Relaxed structures from a DFT study of Si3H8 adsorbed on Si-terminated HfSi(210) (axes b < c < a)

They can include metastable forms and reference structures, such as a clean host or a free molecule. Learned potentials proposed many of the starting structures, and made any amorphous part.

A slab (H8Hf24Si27), relaxed in rev-vdW-DF2 with the first 20 atoms held:
59
Lattice="11.48 0 0 -4.7718 9.3161 0 0 0 22.5" pbc="T T F"
Si 0.788 1.233 6
Si 4.815 4.577 6
Si -1.598 5.891 6
Si 2.429 9.235 6
Hf 9.566 1.217 6.156
Hf 3.223 2.393 6.156
Hf 7.18 5.875 6.156
Hf 0.837 7.051 6.156
Hf 6.514 2.595 6.669
Hf 0.172 3.771 6.669
Hf 4.129 7.253 6.669
Hf -2.214 8.428 6.669
Si 4.923 0.411 6.825
Si 8.95 3.754 6.825
Si 2.537 5.069 6.825
Si 6.564 8.412 6.825
Si 2.329 3.303 8.543
Si 7.395 4.618 8.543
Si -0.057 7.961 8.543
Si 5.009 9.276 8.543
Hf 4.682 4.628 8.735
Hf 2.304 9.259 8.741
Hf 0.742 1.114 8.75
Hf -1.659 5.761 8.759
Hf 4.026 1.32 9.195
Hf 9.205 2.482 9.229
Hf 1.648 6.006 9.235
Hf 6.788 7.147 9.238
Si -2.324 8.419 9.336
Si 6.474 2.502 9.36
Si 0.091 3.77 9.377
Si 4.067 7.193 9.384
Si 4.919 3.254 11.092
Hf -0.155 8.012 11.163
Hf 5.003 9.201 11.183
Si -0.12 2.098 11.333
Hf 2.265 3.38 11.305
Hf 7.36 4.499 11.3
Si -2.563 6.776 11.28
Si 2.573 8.007 11.348
Hf 1.585 0.082 11.621
Hf 6.719 1.296 11.744
Hf -0.828 4.774 11.7
Hf 4.388 5.868 11.721
Si 3.983 1.179 12.003
Si 9.096 2.45 11.985
Si 1.544 5.94 11.998
Si 6.655 7.261 12.055
H 2.276 3.322 13.296
Si 6.096 3.595 13.56
H 6.313 2 13.656
Si 3.7 4.053 13.683
H -1.199 5.032 13.65
H 4.003 5.67 13.671
Si 8.69 4.735 13.764
H 8.355 5.956 14.575
H 8.836 3.607 14.742
H 6.456 3.886 15.003
H 3.286 4.113 15.126

A slab (H8Hf24Si27), relaxed in rev-vdW-DF2 with the first 20 atoms held:
59
Lattice="11.48 0 0 -4.7718 9.3161 0 0 0 22.5" pbc="T T F"
Si 0.788 1.233 6
Si 4.815 4.577 6
Si -1.598 5.891 6
Si 2.429 9.235 6
Hf 9.566 1.217 6.156
Hf 3.223 2.393 6.156
Hf 7.18 5.875 6.156
Hf 0.837 7.051 6.156
Hf 6.514 2.595 6.669
Hf 0.172 3.771 6.669
Hf 4.129 7.253 6.669
Hf -2.214 8.428 6.669
Si 4.923 0.411 6.825
Si 8.95 3.754 6.825
Si 2.537 5.069 6.825
Si 6.564 8.412 6.825
Si 2.329 3.303 8.543
Si 7.395 4.618 8.543
Si -0.057 7.961 8.543
Si 5.009 9.276 8.543
Hf 4.686 4.611 8.731
Hf -1.642 5.764 8.744
Hf 0.732 1.103 8.761
Hf 2.291 9.277 8.754
Hf 4.029 1.344 9.225
Hf 9.17 2.488 9.245
Hf 1.644 5.994 9.22
Si 0.069 3.756 9.343
Hf 6.801 7.141 9.256
Si 6.443 2.539 9.362
Si 4.063 7.185 9.367
Si -2.301 8.422 9.353
Hf 2.229 3.35 11.166
Hf 7.37 4.548 11.187
Si -0.163 2.076 11.35
Si 4.95 3.325 11.346
Si -2.504 6.732 11.297
Si 2.546 7.948 11.269
Hf -0.142 8.031 11.288
Hf 4.967 9.133 11.331
Hf 1.57 0.075 11.63
Hf -0.787 4.73 11.631
Hf 6.728 1.229 11.669
Hf 4.381 5.904 11.658
Si 3.901 1.264 11.986
Si 9.031 2.583 12.032
Si 1.619 5.834 12.028
Si 6.745 7.152 12.039
H 9.531 0 13.302
H -0.216 7.882 13.289
H 6.547 1.126 13.624
H 4.369 6.104 13.625
Si 4.517 7.752 13.783
Si 0.8 9.083 13.76
H 4.635 0.412 14.739
H 5.631 7.688 14.786
Si 2.502 8.004 14.994
H 2.084 6.675 15.548
H 2.77 8.927 16.149
